Relaxed structures from a DFT study of the etch step (*N)3Si(NH2) + HF(g) → (*N)2SiF(NH2) + *NH (HF breaking the Si-N back bond) on amorphous Si3N4 with 4.3 NH2 and 4.3 NH per nm²

They can include metastable forms, forms that only their symmetry keeps from distorting, and reference structures, such as a clean host or a free molecule. Many lattices were held, and may come from another functional. Learned potentials proposed many of the starting structures, and made any amorphous part.

A slab (1 F, 29 H, 46 N and 31 Si atoms), relaxed in r2SCAN+rVV10 with the first 39 atoms held:
107
Lattice="10.7284 0 0 0.5929 10.8538 0 0 0 25" pbc="T T F"
H 2.188 4.547 6
H 5.754 2.33 6.18
H 10.494 4.261 6.169
H 3.997 7.335 6.398
H 6.981 8.052 6.418
H 3.483 2.948 6.589
H 6.258 10.457 6.727
H 5.228 4.859 6.786
Si 1.007 4.577 6.898
H 1.956 8.568 7.009
H 10.335 1.802 7.179
N 3.734 6.919 7.282
Si 5.192 1.868 7.478
N 3.711 2.662 7.536
N 8.811 6.255 7.483
H 2.967 10.382 7.474
N 5.474 0.144 7.553
H 8.732 0.884 7.606
H 11.187 8.916 7.608
N 0.959 6.191 7.706
Si 7.428 7.49 7.714
N 8.138 0.096 7.828
Si 4.791 5.75 7.882
Si 2.231 7.385 7.867
N 10.335 8.554 8.019
N 1.193 3.546 8.275
Si 10.277 6.88 8.401
N 3.258 10.443 8.433
Si 10.619 2.415 8.501
N 6.178 6.616 8.522
Si 6.697 0.455 8.707
N 6.376 2.136 8.839
Si 2.889 3.427 8.774
Si 9.291 9.658 8.783
Si 8.696 4.95 8.914
N 7.897 8.588 8.904
N 9.094 3.269 8.985
N 3.942 4.813 9.137
N 2.371 7.853 9.543
N 0.545 1.142 9.548
Si 2.265 0.796 9.613
Si 3.479 9.266 9.63
Si 7.488 3.033 9.843
N 9.833 5.91 9.798
N 7.273 4.748 9.889
N 3.083 2.258 9.986
N 4.971 8.631 9.993
Si 6.628 8.929 10.031
Si 6.42 6.209 10.223
N 7.094 10.539 10.332
N 9.638 10.543 10.305
Si 3.913 5.111 10.816
N 3.417 10.561 10.807
Si 10.523 0.282 10.88
Si 1.947 7.095 11.097
N 7.021 7.612 11.094
N 2.278 5.363 11.248
N 5.002 6.297 11.244
N 7.756 2.467 11.468
Si 9.993 5.84 11.481
Si 8.411 10.372 11.501
Si 3.638 2.458 11.613
N 4.605 3.811 11.609
Si 4.691 7.957 11.616
N 0.964 9.712 11.61
N 11.086 7.116 11.727
N 3.019 8.001 12.15
N 4.719 1.277 12.223
N 10.479 1.385 12.228
N 10.488 4.262 12.26
Si 4.36 10.716 12.265
Si 9.328 2.658 12.396
Si 10.621 8.624 12.424
N 8.946 8.912 12.36
N 2.192 2.713 12.539
H 5.071 4.03 12.489
Si 1.6 4.338 12.5
N 8.645 6.067 12.5
Si 7.892 7.573 12.544
Si 6.407 1.79 12.58
N 5.247 9.29 12.587
N 7.36 0.408 12.894
Si 2.126 9.384 12.854
Si 1.258 1.414 13.249
H 10.267 4.603 13.28
N 2.931 10.851 13.318
H 8.883 5.725 13.447
H 5.749 9.122 13.456
H 7.87 10.69 13.724
N 6.101 2.882 13.856
H 2.199 6.1 13.859
N 0.841 8.82 13.87
N 8.919 2.826 14.033
N 1.89 5.142 13.973
N 7.055 7.728 14.056
H 6.517 6.919 14.347
H 5.27 2.751 14.415
H 6.902 3.237 14.36
H 8.931 1.973 14.573
H 9.218 3.663 14.552
H 0.903 8.142 14.616
H 1.147 5.111 14.67
F 9.938 5.14 14.678
H 7.669 7.982 14.822
N 0.81 1.661 14.871
H 0.268 2.465 15.151
H 1.526 1.444 15.55

A slab (1 F, 29 H, 46 N and 31 Si atoms), relaxed in r2SCAN+rVV10 with the first 39 atoms held:
107
Lattice="10.7284 0 0 0.5929 10.8538 0 0 0 25" pbc="T T F"
H 2.188 4.547 6
H 5.754 2.33 6.18
H 10.494 4.261 6.169
H 3.997 7.335 6.398
H 6.981 8.052 6.418
H 3.483 2.948 6.589
H 6.258 10.457 6.727
H 5.228 4.859 6.786
Si 1.007 4.577 6.898
H 1.956 8.568 7.009
H 10.335 1.802 7.179
N 3.734 6.919 7.282
Si 5.192 1.868 7.478
N 3.711 2.662 7.536
N 8.811 6.255 7.483
H 2.967 10.382 7.474
N 5.474 0.144 7.553
H 8.732 0.884 7.606
H 11.187 8.916 7.608
N 0.959 6.191 7.706
Si 7.428 7.49 7.714
N 8.138 0.096 7.828
Si 4.791 5.75 7.882
Si 2.231 7.385 7.867
N 10.335 8.554 8.019
N 1.193 3.546 8.275
Si 10.277 6.88 8.401
N 3.258 10.443 8.433
Si 10.619 2.415 8.501
N 6.178 6.616 8.522
Si 6.697 0.455 8.707
N 6.376 2.136 8.839
Si 2.889 3.427 8.774
Si 9.291 9.658 8.783
Si 8.696 4.95 8.914
N 7.897 8.588 8.904
N 9.094 3.269 8.985
N 3.942 4.813 9.137
N 2.371 7.853 9.543
Si 2.259 0.793 9.618
N 0.537 1.139 9.566
Si 3.486 9.262 9.629
Si 7.494 3.031 9.841
N 9.807 5.959 9.789
N 7.274 4.743 9.891
N 3.08 2.26 9.994
N 4.978 8.628 10
Si 6.637 8.916 10.04
Si 6.422 6.202 10.215
N 7.098 10.53 10.342
N 9.638 10.518 10.319
Si 3.923 5.099 10.818
N 3.418 10.557 10.809
Si 10.517 0.269 10.901
Si 1.959 7.079 11.1
N 7.038 7.588 11.096
N 5.007 6.29 11.238
N 2.294 5.352 11.26
N 7.784 2.468 11.463
Si 10.032 5.753 11.454
Si 8.414 10.335 11.515
Si 3.663 2.45 11.613
N 4.638 3.801 11.611
Si 4.693 7.946 11.618
N 0.955 9.683 11.614
N 10.527 4.121 11.847
N 11.109 7.057 11.768
N 3.025 7.997 12.144
N 4.736 1.267 12.232
N 10.477 1.363 12.271
Si 9.417 2.772 12.288
Si 1.464 4.247 12.342
Si 4.373 10.706 12.263
Si 10.625 8.579 12.431
N 8.946 8.858 12.385
H 4.94 4.107 12.534
N 8.732 6.028 12.524
Si 6.439 1.782 12.559
N 2.226 2.701 12.566
Si 7.901 7.502 12.553
N 5.255 9.278 12.588
Si 2.136 9.372 12.841
N 7.375 0.391 12.893
Si 1.267 1.406 13.221
H 8.574 5.307 13.223
N 2.934 10.839 13.315
H 5.753 9.116 13.459
H 7.877 10.696 13.737
N 6.207 2.792 13.918
N 8.987 3.227 13.905
N 1.665 4.996 13.936
N 0.852 8.82 13.88
H 1.261 5.928 13.989
N 6.975 7.594 14.016
H 6.789 3.602 14.075
H 3.163 5.113 14.184
H 6.261 6.884 14.16
H 5.27 2.947 14.261
F 4.167 5.141 14.323
H 8.402 2.57 14.411
H 9.829 3.364 14.457
H 1.284 4.422 14.686
H 0.949 8.182 14.657
N 0.793 1.882 14.82
H 7.528 7.669 14.862
H 10.742 1.342 15.183
H 1.557 1.798 15.484

A slab (1 F, 29 H, 46 N and 31 Si atoms), relaxed in r2SCAN+rVV10 with the first 39 atoms held:
107
Lattice="10.7284 0 0 0.5929 10.8538 0 0 0 25" pbc="T T F"
H 2.188 4.547 6
H 5.754 2.33 6.18
H 10.494 4.261 6.169
H 3.997 7.335 6.398
H 6.981 8.052 6.418
H 3.483 2.948 6.589
H 6.258 10.457 6.727
H 5.228 4.859 6.786
Si 1.007 4.577 6.898
H 1.956 8.568 7.009
H 10.335 1.802 7.179
N 3.734 6.919 7.282
Si 5.192 1.868 7.478
N 3.711 2.662 7.536
N 8.811 6.255 7.483
H 2.967 10.382 7.474
N 5.474 0.144 7.553
H 8.732 0.884 7.606
H 11.187 8.916 7.608
N 0.959 6.191 7.706
Si 7.428 7.49 7.714
N 8.138 0.096 7.828
Si 4.791 5.75 7.882
Si 2.231 7.385 7.867
N 10.335 8.554 8.019
N 1.193 3.546 8.275
Si 10.277 6.88 8.401
N 3.258 10.443 8.433
Si 10.619 2.415 8.501
N 6.178 6.616 8.522
Si 6.697 0.455 8.707
N 6.376 2.136 8.839
Si 2.889 3.427 8.774
Si 9.291 9.658 8.783
Si 8.696 4.95 8.914
N 7.897 8.588 8.904
N 9.094 3.269 8.985
N 3.942 4.813 9.137
N 2.371 7.853 9.543
Si 2.261 0.793 9.617
N 0.541 1.14 9.563
Si 3.485 9.261 9.628
Si 7.496 3.03 9.838
N 9.806 5.957 9.786
N 7.27 4.74 9.882
N 3.077 2.26 9.995
N 4.978 8.625 9.996
Si 6.636 8.921 10.036
Si 6.427 6.201 10.219
N 7.1 10.533 10.342
N 9.644 10.529 10.312
Si 3.925 5.097 10.821
N 3.43 10.558 10.808
Si 10.526 0.267 10.897
Si 1.956 7.081 11.105
N 7.026 7.599 11.098
N 5.012 6.285 11.25
N 2.301 5.353 11.283
Si 10.02 5.756 11.45
N 7.788 2.46 11.459
Si 8.425 10.342 11.508
Si 3.659 2.446 11.615
N 4.632 3.792 11.595
Si 4.704 7.946 11.615
N 0.969 9.681 11.605
N 11.102 7.056 11.762
N 10.518 4.128 11.862
N 4.74 1.268 12.241
N 3.034 7.99 12.153
N 10.482 1.361 12.267
Si 9.425 2.771 12.293
Si 4.378 10.703 12.264
Si 1.452 4.253 12.357
Si 10.635 8.582 12.43
N 8.96 8.868 12.359
Si 6.449 1.776 12.542
H 5.117 4 12.466
N 8.663 5.995 12.458
Si 7.92 7.514 12.534
N 2.223 2.702 12.57
N 5.26 9.275 12.594
N 7.385 0.391 12.9
Si 2.136 9.369 12.85
Si 1.269 1.399 13.225
H 8.726 5.472 13.326
N 2.944 10.837 13.314
H 5.791 9.12 13.447
H 7.847 10.661 13.716
N 6.191 2.899 13.809
N 9.001 3.165 13.929
N 0.853 8.824 13.876
N 1.498 5.017 13.969
H 2.252 5.7 14.025
N 7.074 7.656 14.046
H 6.967 3.44 14.168
H 6.445 6.89 14.267
H 9.785 3.545 14.449
H 8.632 2.383 14.461
H 5.449 2.732 14.471
H 0.316 5.761 14.517
H 0.884 8.139 14.62
H 1.66 4.309 14.682
N 0.819 1.843 14.837
H 7.723 7.75 14.822
F 10.28 6.252 14.973
H 10.696 1.4 15.161
H 1.548 1.617 15.505

A slab (1 F, 29 H, 46 N and 31 Si atoms), relaxed in r2SCAN+rVV10 with the first 39 atoms held:
107
Lattice="10.7284 0 0 0.5929 10.8538 0 0 0 25" pbc="T T F"
H 2.188 4.547 6
H 5.754 2.33 6.18
H 10.494 4.261 6.169
H 3.997 7.335 6.398
H 6.981 8.052 6.418
H 3.483 2.948 6.589
H 6.258 10.457 6.727
H 5.228 4.859 6.786
Si 1.007 4.577 6.898
H 1.956 8.568 7.009
H 10.335 1.802 7.179
N 3.734 6.919 7.282
Si 5.192 1.868 7.478
N 3.711 2.662 7.536
N 8.811 6.255 7.483
H 2.967 10.382 7.474
N 5.474 0.144 7.553
H 8.732 0.884 7.606
H 11.187 8.916 7.608
N 0.959 6.191 7.706
Si 7.428 7.49 7.714
N 8.138 0.096 7.828
Si 4.791 5.75 7.882
Si 2.231 7.385 7.867
N 10.335 8.554 8.019
N 1.193 3.546 8.275
Si 10.277 6.88 8.401
N 3.258 10.443 8.433
Si 10.619 2.415 8.501
N 6.178 6.616 8.522
Si 6.697 0.455 8.707
N 6.376 2.136 8.839
Si 2.889 3.427 8.774
Si 9.291 9.658 8.783
Si 8.696 4.95 8.914
N 7.897 8.588 8.904
N 9.094 3.269 8.985
N 3.942 4.813 9.137
N 2.371 7.853 9.543
Si 2.262 0.793 9.621
N 0.542 1.145 9.571
Si 3.49 9.26 9.628
Si 7.492 3.032 9.843
N 9.795 5.967 9.785
N 7.273 4.743 9.886
N 3.075 2.265 10.002
N 4.981 8.619 9.998
Si 6.638 8.916 10.039
Si 6.426 6.2 10.216
N 7.102 10.53 10.34
N 9.646 10.528 10.308
Si 3.934 5.09 10.824
N 3.433 10.554 10.806
Si 10.52 0.273 10.903
Si 1.967 7.072 11.1
N 7.04 7.587 11.099
N 5.015 6.283 11.249
N 2.309 5.344 11.278
Si 10.028 5.753 11.439
N 7.771 2.484 11.473
Si 8.425 10.324 11.504
Si 3.662 2.445 11.622
N 4.641 3.792 11.618
Si 4.705 7.942 11.619
N 0.974 9.687 11.606
N 10.526 4.118 11.814
N 0.389 7.047 11.76
N 4.743 1.264 12.223
N 3.035 7.984 12.152
N 10.469 1.362 12.284
Si 9.408 2.772 12.302
Si 1.445 4.244 12.338
N 8.979 8.864 12.349
Si 4.385 10.701 12.261
Si 10.648 8.576 12.417
H 5.109 4.023 12.492
N 8.7 6.001 12.5
Si 7.937 7.517 12.532
Si 6.455 1.757 12.569
N 2.223 2.701 12.585
N 5.256 9.27 12.595
Si 2.144 9.367 12.846
N 7.346 0.342 12.875
Si 1.267 1.392 13.227
N 2.946 10.835 13.311
H 9.035 5.771 13.441
H 5.83 9.128 13.421
H 8.098 10.783 13.78
N 6.158 2.786 13.915
N 8.973 3.077 13.948
N 0.86 8.811 13.872
N 1.492 5.024 13.955
H 2.17 5.783 13.961
N 7.108 7.677 14.047
H 8.568 4.001 14.057
H 5.335 2.537 14.446
H 6.587 6.863 14.354
H 6.964 2.936 14.51
H 0.304 5.588 14.5
H 9.79 3.038 14.555
H 0.909 8.12 14.609
H 1.773 4.348 14.662
N 0.778 1.812 14.834
H 7.727 7.955 14.801
F 10.182 6.012 14.944
H 10.738 1.241 15.172
H 1.532 1.726 15.507

A slab (1 F, 29 H, 46 N and 31 Si atoms), relaxed in r2SCAN+rVV10 with the first 39 atoms held:
107
Lattice="10.7284 0 0 0.5929 10.8538 0 0 0 25" pbc="T T F"
H 2.188 4.547 6
H 5.754 2.33 6.18
H 10.494 4.261 6.169
H 3.997 7.335 6.398
H 6.981 8.052 6.418
H 3.483 2.948 6.589
H 6.258 10.457 6.727
H 5.228 4.859 6.786
Si 1.007 4.577 6.898
H 1.956 8.568 7.009
H 10.335 1.802 7.179
N 3.734 6.919 7.282
Si 5.192 1.868 7.478
N 3.711 2.662 7.536
N 8.811 6.255 7.483
H 2.967 10.382 7.474
N 5.474 0.144 7.553
H 8.732 0.884 7.606
H 11.187 8.916 7.608
N 0.959 6.191 7.706
Si 7.428 7.49 7.714
N 8.138 0.096 7.828
Si 4.791 5.75 7.882
Si 2.231 7.385 7.867
N 10.335 8.554 8.019
N 1.193 3.546 8.275
Si 10.277 6.88 8.401
N 3.258 10.443 8.433
Si 10.619 2.415 8.501
N 6.178 6.616 8.522
Si 6.697 0.455 8.707
N 6.376 2.136 8.839
Si 2.889 3.427 8.774
Si 9.291 9.658 8.783
Si 8.696 4.95 8.914
N 7.897 8.588 8.904
N 9.094 3.269 8.985
N 3.942 4.813 9.137
N 2.371 7.853 9.543
Si 2.258 0.794 9.617
N 0.538 1.135 9.557
Si 3.484 9.263 9.629
Si 7.496 3.028 9.84
N 9.802 5.96 9.79
N 7.274 4.742 9.892
N 3.072 2.261 9.998
N 4.976 8.626 9.997
Si 6.636 8.92 10.038
Si 6.423 6.201 10.217
N 7.099 10.533 10.342
N 9.645 10.521 10.316
Si 3.919 5.098 10.819
N 3.419 10.557 10.81
Si 10.527 0.268 10.901
Si 1.953 7.075 11.093
N 7.031 7.595 11.099
N 2.284 5.344 11.242
N 5.009 6.286 11.248
N 7.783 2.456 11.457
Si 10.017 5.757 11.455
Si 8.421 10.345 11.51
Si 3.641 2.449 11.626
N 4.611 3.798 11.612
Si 4.694 7.946 11.614
N 0.962 9.675 11.611
N 11.103 7.052 11.767
N 10.504 4.136 11.876
N 3.026 7.982 12.149
N 4.728 1.27 12.24
N 10.489 1.362 12.259
Si 9.427 2.753 12.307
Si 1.448 4.245 12.334
Si 4.367 10.706 12.268
Si 10.628 8.58 12.43
N 8.953 8.868 12.374
Si 6.441 1.777 12.546
H 5.106 4.001 12.48
N 8.703 6.031 12.512
Si 7.906 7.523 12.548
N 2.2 2.705 12.576
N 5.252 9.277 12.588
Si 2.135 9.365 12.849
N 7.375 0.39 12.899
H 8.559 5.352 13.249
Si 1.256 1.386 13.276
N 2.937 10.826 13.324
H 5.758 9.116 13.454
H 7.876 10.682 13.734
N 6.174 2.899 13.816
H 1.508 6.051 13.824
N 8.998 3.09 13.939
N 1.569 5.039 13.937
N 0.853 8.802 13.874
N 7.031 7.651 14.042
H 7.005 3.315 14.225
H 2.485 4.843 14.335
H 6.417 6.878 14.275
H 8.799 2.259 14.487
H 5.454 2.674 14.487
H 9.608 3.691 14.492
H 0.908 8.208 14.688
H 7.624 7.834 14.844
N 0.837 1.613 14.907
H 0.658 4.727 14.953
H 0.398 2.444 15.279
H 1.474 1.204 15.575
F 10.691 4.497 15.712
